Relaxed surfaces of AlPt4Zn3 (P4/mmm)

Miller indices refer to the conventional cell with roughly a = 2.9 Å, c = 13.6 Å. A slab's termination, or an adsorbate's site, needn't be the most stable one. Unless it was free, the lattice is the bulk crystal's, which may come from another functional.

A (104) slab (4 Al, 16 Pt and 12 Zn atoms), relaxed in RPBE:
32
Lattice="2.888 0 0 0 18.4285 0 0 0 21.1077" pbc="T T F"
Zn 0 3.054 7.056
Zn 0 7.658 7.072
Zn 0 12.311 7.071
Al 0 16.971 7.155
Pt 1.444 0.704 7.297
Pt 1.444 5.371 7.314
Pt 1.444 10.018 7.261
Pt 1.444 14.771 7.275
Pt 1.444 3.294 9.385
Pt 1.444 7.938 9.391
Zn 0 10.266 9.412
Al 0 14.881 9.396
Zn 0 1.036 9.504
Zn 0 5.645 9.496
Pt 1.444 12.685 9.506
Pt 1.444 17.082 9.455
Zn 0 3.732 11.611
Zn 0 8.341 11.604
Pt 1.444 15.12 11.602
Pt 1.444 1.439 11.717
Pt 1.444 6.083 11.723
Pt 1.444 10.724 11.653
Al 0 12.924 11.711
Zn 0 17.539 11.696
Pt 1.444 4.005 13.794
Pt 1.444 8.673 13.811
Pt 1.444 13.034 13.833
Pt 1.444 17.787 13.847
Zn 0 1.719 14.036
Al 0 10.835 13.953
Zn 0 15.494 14.037
Zn 0 6.323 14.052

A (104) slab with C added as an adsorbate (12 Al, 1 C, 48 Pt and 36 Zn atoms), relaxed in RPBE with the first 48 atoms held:
97
Lattice="8.6639 0 0 0 18.4285 0 0 0 21.1077" pbc="T T F"
Zn 0 3.054 5.806
Zn 2.888 3.054 5.806
Zn 5.776 3.054 5.806
Zn 0 7.658 5.822
Zn 2.888 7.658 5.822
Zn 5.776 7.658 5.822
Zn 0 12.311 5.821
Zn 2.888 12.311 5.821
Zn 5.776 12.311 5.821
Al 0 16.971 5.905
Al 2.888 16.971 5.905
Al 5.776 16.971 5.905
Pt 1.444 0.704 6.047
Pt 4.332 0.704 6.047
Pt 7.22 0.704 6.047
Pt 1.444 10.018 6.011
Pt 4.332 10.018 6.011
Pt 7.22 10.018 6.011
Pt 1.444 14.771 6.025
Pt 4.332 14.771 6.025
Pt 7.22 14.771 6.025
Pt 1.444 5.371 6.064
Pt 4.332 5.371 6.064
Pt 7.22 5.371 6.064
Pt 1.444 3.294 8.135
Pt 4.332 3.294 8.135
Pt 7.22 3.294 8.135
Pt 1.444 7.938 8.141
Pt 4.332 7.938 8.141
Pt 7.22 7.938 8.141
Al 0 14.881 8.146
Al 2.888 14.881 8.146
Al 5.776 14.881 8.146
Zn 0 5.645 8.246
Zn 2.888 5.645 8.246
Zn 5.776 5.645 8.246
Zn 0 10.266 8.162
Zn 2.888 10.266 8.162
Zn 5.776 10.266 8.162
Pt 1.444 17.082 8.205
Pt 4.332 17.082 8.205
Pt 7.22 17.082 8.205
Zn 0 1.036 8.254
Zn 2.888 1.036 8.254
Zn 5.776 1.036 8.254
Pt 1.444 12.685 8.256
Pt 4.332 12.685 8.256
Pt 7.22 12.685 8.256
Pt 4.332 15.132 10.338
Zn 0 3.74 10.36
Zn 2.883 3.738 10.36
Zn 5.781 3.738 10.36
Zn 0 8.371 10.353
Zn 2.888 8.369 10.352
Zn 5.776 8.369 10.352
Pt 1.445 10.74 10.41
Pt 4.332 10.721 10.393
Pt 7.219 10.74 10.41
Al 2.894 12.937 10.445
Al 5.77 12.937 10.445
Pt 1.44 15.144 10.375
Pt 7.224 15.144 10.375
Pt 1.447 1.422 10.467
Pt 7.217 1.422 10.467
Pt 4.332 1.455 10.472
Pt 1.446 6.113 10.464
Pt 4.332 6.108 10.473
Pt 7.218 6.113 10.464
Al 0 12.949 10.459
Zn 0 17.521 10.49
Zn 2.89 17.547 10.485
Zn 5.773 17.547 10.485
Pt 1.447 4.1 12.538
Pt 4.332 4.104 12.542
Pt 7.217 4.1 12.538
Pt 1.444 8.672 12.567
Pt 4.332 8.664 12.567
Pt 7.22 8.672 12.567
Pt 1.469 12.963 12.574
Pt 4.332 13.016 12.572
Pt 7.195 12.963 12.574
Al 0 10.809 12.701
Al 2.905 10.805 12.707
Al 5.758 10.805 12.707
Zn 2.927 15.523 12.711
Zn 5.737 15.523 12.711
Pt 4.332 17.889 12.653
Pt 1.459 17.989 12.742
Pt 7.205 17.989 12.742
Zn 0 1.904 12.787
Zn 2.918 1.865 12.83
Zn 5.746 1.865 12.83
Zn 0 6.375 12.811
Zn 2.888 6.381 12.821
Zn 5.776 6.381 12.821
Zn 0 15.028 13.124
C 0 16.99 13.526

A (104) slab with C added as an adsorbate (12 Al, 1 C, 48 Pt and 36 Zn atoms), relaxed in RPBE with the first 48 atoms held:
97
Lattice="8.6639 0 0 0 18.4285 0 0 0 21.1077" pbc="T T F"
Zn 0 3.054 5.806
Zn 2.888 3.054 5.806
Zn 5.776 3.054 5.806
Zn 0 7.658 5.822
Zn 2.888 7.658 5.822
Zn 5.776 7.658 5.822
Zn 0 12.311 5.821
Zn 2.888 12.311 5.821
Zn 5.776 12.311 5.821
Al 0 16.971 5.905
Al 2.888 16.971 5.905
Al 5.776 16.971 5.905
Pt 1.444 0.704 6.047
Pt 4.332 0.704 6.047
Pt 7.22 0.704 6.047
Pt 1.444 10.018 6.011
Pt 4.332 10.018 6.011
Pt 7.22 10.018 6.011
Pt 1.444 14.771 6.025
Pt 4.332 14.771 6.025
Pt 7.22 14.771 6.025
Pt 1.444 5.371 6.064
Pt 4.332 5.371 6.064
Pt 7.22 5.371 6.064
Pt 1.444 3.294 8.135
Pt 4.332 3.294 8.135
Pt 7.22 3.294 8.135
Pt 1.444 7.938 8.141
Pt 4.332 7.938 8.141
Pt 7.22 7.938 8.141
Al 0 14.881 8.146
Al 2.888 14.881 8.146
Al 5.776 14.881 8.146
Zn 0 5.645 8.246
Zn 2.888 5.645 8.246
Zn 5.776 5.645 8.246
Zn 0 10.266 8.162
Zn 2.888 10.266 8.162
Zn 5.776 10.266 8.162
Pt 1.444 17.082 8.205
Pt 4.332 17.082 8.205
Pt 7.22 17.082 8.205
Zn 0 1.036 8.254
Zn 2.888 1.036 8.254
Zn 5.776 1.036 8.254
Pt 1.444 12.685 8.256
Pt 4.332 12.685 8.256
Pt 7.22 12.685 8.256
Pt 1.452 15.139 10.348
Pt 4.332 15.13 10.341
Pt 7.212 15.139 10.348
Zn 0 3.711 10.403
Zn 2.881 3.73 10.355
Zn 5.783 3.73 10.355
Zn 0 8.367 10.352
Zn 2.888 8.362 10.353
Zn 5.775 8.362 10.353
Pt 1.443 10.741 10.403
Pt 4.332 10.728 10.402
Pt 7.221 10.741 10.403
Pt 1.429 1.413 10.482
Pt 4.332 1.44 10.467
Pt 7.235 1.413 10.482
Pt 1.443 6.106 10.462
Pt 4.332 6.094 10.471
Pt 7.221 6.106 10.462
Al 0 12.942 10.453
Al 2.891 12.934 10.453
Al 5.773 12.934 10.453
Zn 0 17.548 10.484
Zn 2.89 17.554 10.453
Zn 5.774 17.554 10.453
Pt 4.332 4.053 12.534
Pt 1.484 4.126 12.552
Pt 7.18 4.126 12.552
Pt 1.442 8.683 12.563
Pt 4.332 8.684 12.567
Pt 7.222 8.683 12.563
Pt 1.448 13.001 12.582
Pt 4.332 13.004 12.579
Pt 7.216 13.001 12.582
Pt 4.332 17.694 12.616
Zn 2.893 1.777 12.736
Zn 5.77 1.777 12.736
Al 0 10.824 12.712
Al 2.887 10.82 12.705
Al 5.777 10.82 12.705
Zn 0 15.312 12.73
Pt 1.467 17.667 12.747
Pt 7.197 17.667 12.747
Zn 0 6.376 12.807
Zn 2.904 6.389 12.812
Zn 5.76 6.389 12.812
Zn 2.93 15.375 12.827
Zn 5.734 15.375 12.827
Zn 0 2.191 13.319
C 0 0.195 13.54

A (104) slab with O added as an adsorbate (12 Al, 1 O, 48 Pt and 36 Zn atoms), relaxed in RPBE with the first 48 atoms held:
97
Lattice="8.6639 0 0 0 18.4285 0 0 0 21.1077" pbc="T T F"
Zn 0 3.054 5.806
Zn 2.888 3.054 5.806
Zn 5.776 3.054 5.806
Zn 0 7.658 5.822
Zn 2.888 7.658 5.822
Zn 5.776 7.658 5.822
Zn 0 12.311 5.821
Zn 2.888 12.311 5.821
Zn 5.776 12.311 5.821
Al 0 16.971 5.905
Al 2.888 16.971 5.905
Al 5.776 16.971 5.905
Pt 1.444 0.704 6.047
Pt 4.332 0.704 6.047
Pt 7.22 0.704 6.047
Pt 1.444 10.018 6.011
Pt 4.332 10.018 6.011
Pt 7.22 10.018 6.011
Pt 1.444 14.771 6.025
Pt 4.332 14.771 6.025
Pt 7.22 14.771 6.025
Pt 1.444 5.371 6.064
Pt 4.332 5.371 6.064
Pt 7.22 5.371 6.064
Pt 1.444 3.294 8.135
Pt 4.332 3.294 8.135
Pt 7.22 3.294 8.135
Pt 1.444 7.938 8.141
Pt 4.332 7.938 8.141
Pt 7.22 7.938 8.141
Al 0 14.881 8.146
Al 2.888 14.881 8.146
Al 5.776 14.881 8.146
Zn 0 5.645 8.246
Zn 2.888 5.645 8.246
Zn 5.776 5.645 8.246
Zn 0 10.266 8.162
Zn 2.888 10.266 8.162
Zn 5.776 10.266 8.162
Pt 1.444 17.082 8.205
Pt 4.332 17.082 8.205
Pt 7.22 17.082 8.205
Zn 0 1.036 8.254
Zn 2.888 1.036 8.254
Zn 5.776 1.036 8.254
Pt 1.444 12.685 8.256
Pt 4.332 12.685 8.256
Pt 7.22 12.685 8.256
Zn 2.905 8.347 10.333
Zn 8.647 8.347 10.333
Pt 4.337 15.127 10.343
Pt 7.215 15.127 10.343
Pt 1.444 15.16 10.344
Zn 2.893 3.744 10.362
Zn 5.776 3.742 10.361
Zn 8.659 3.744 10.362
Zn 5.776 8.366 10.36
Pt 4.318 10.729 10.435
Pt 7.234 10.729 10.435
Al 0.007 12.923 10.448
Al 2.881 12.923 10.448
Al 5.776 12.917 10.44
Zn 2.892 17.557 10.448
Zn 5.776 17.551 10.445
Zn 8.66 17.557 10.448
Pt 1.444 1.464 10.464
Pt 4.332 1.459 10.466
Pt 7.22 1.459 10.466
Pt 1.444 6.059 10.455
Pt 4.338 6.093 10.478
Pt 7.214 6.093 10.478
Pt 1.444 10.731 10.477
Pt 1.444 4.013 12.543
Pt 4.338 4.029 12.55
Pt 7.214 4.029 12.55
Pt 1.444 8.52 12.47
Pt 4.326 13.055 12.542
Pt 7.226 13.055 12.542
Pt 1.444 13.396 12.531
Pt 4.324 8.698 12.576
Pt 7.228 8.698 12.576
Pt 1.444 17.881 12.603
Pt 4.338 17.856 12.601
Pt 7.214 17.856 12.601
Al 5.776 10.867 12.714
Zn 2.899 1.759 12.801
Zn 5.776 1.758 12.8
Zn 8.653 1.759 12.801
Zn 2.898 6.303 12.811
Zn 8.654 6.303 12.811
Zn 5.776 6.353 12.812
Al 0.027 10.817 12.815
Al 2.861 10.817 12.815
Zn 2.915 15.622 12.785
Zn 5.776 15.557 12.765
Zn 8.636 15.622 12.785
O 1.444 11.428 13.771

A (104) slab (12 Al, 48 Pt and 36 Zn atoms), relaxed in RPBE with the first 48 atoms held:
96
Lattice="8.6639 0 0 0 18.4285 0 0 0 21.1077" pbc="T T F"
Zn 0 3.054 5.806
Zn 2.888 3.054 5.806
Zn 5.776 3.054 5.806
Zn 0 7.658 5.822
Zn 2.888 7.658 5.822
Zn 5.776 7.658 5.822
Zn 0 12.311 5.821
Zn 2.888 12.311 5.821
Zn 5.776 12.311 5.821
Al 0 16.971 5.905
Al 2.888 16.971 5.905
Al 5.776 16.971 5.905
Pt 1.444 0.704 6.047
Pt 4.332 0.704 6.047
Pt 7.22 0.704 6.047
Pt 1.444 10.018 6.011
Pt 4.332 10.018 6.011
Pt 7.22 10.018 6.011
Pt 1.444 14.771 6.025
Pt 4.332 14.771 6.025
Pt 7.22 14.771 6.025
Pt 1.444 5.371 6.064
Pt 4.332 5.371 6.064
Pt 7.22 5.371 6.064
Pt 1.444 3.294 8.135
Pt 4.332 3.294 8.135
Pt 7.22 3.294 8.135
Pt 1.444 7.938 8.141
Pt 4.332 7.938 8.141
Pt 7.22 7.938 8.141
Al 0 14.881 8.146
Al 2.888 14.881 8.146
Al 5.776 14.881 8.146
Zn 0 5.645 8.246
Zn 2.888 5.645 8.246
Zn 5.776 5.645 8.246
Zn 0 10.266 8.162
Zn 2.888 10.266 8.162
Zn 5.776 10.266 8.162
Pt 1.444 17.082 8.205
Pt 4.332 17.082 8.205
Pt 7.22 17.082 8.205
Zn 0 1.036 8.254
Zn 2.888 1.036 8.254
Zn 5.776 1.036 8.254
Pt 1.444 12.685 8.256
Pt 4.332 12.685 8.256
Pt 7.22 12.685 8.256
Pt 1.444 15.123 10.349
Pt 4.332 15.123 10.348
Pt 7.22 15.123 10.348
Zn 0 3.743 10.362
Zn 2.888 3.743 10.362
Zn 5.776 3.742 10.362
Zn 0 8.355 10.359
Zn 2.888 8.355 10.359
Zn 5.776 8.355 10.359
Pt 1.444 10.727 10.401
Pt 4.332 10.726 10.4
Pt 7.22 10.726 10.4
Zn 0 17.547 10.445
Zn 2.888 17.547 10.445
Zn 5.776 17.547 10.445
Pt 1.444 1.453 10.467
Pt 4.332 1.453 10.467
Pt 7.22 1.453 10.467
Pt 1.444 6.093 10.48
Pt 4.332 6.092 10.48
Pt 7.22 6.092 10.48
Al 0 12.928 10.46
Al 2.888 12.928 10.46
Al 5.776 12.928 10.46
Pt 1.444 4.016 12.545
Pt 4.332 4.016 12.545
Pt 7.22 4.016 12.545
Pt 1.444 8.687 12.57
Pt 4.333 8.687 12.569
Pt 7.219 8.687 12.569
Pt 1.444 13.044 12.582
Pt 4.332 13.044 12.58
Pt 7.22 13.044 12.58
Pt 1.444 17.807 12.596
Pt 4.331 17.806 12.596
Pt 7.22 17.806 12.596
Al 0 10.847 12.703
Al 2.888 10.847 12.703
Al 5.776 10.848 12.702
Zn 0 1.727 12.788
Zn 2.888 1.727 12.788
Zn 5.776 1.726 12.788
Zn 0 6.34 12.805
Zn 2.888 6.34 12.805
Zn 5.776 6.339 12.805
Zn 0 15.516 12.773
Zn 2.888 15.516 12.773
Zn 5.776 15.515 12.773
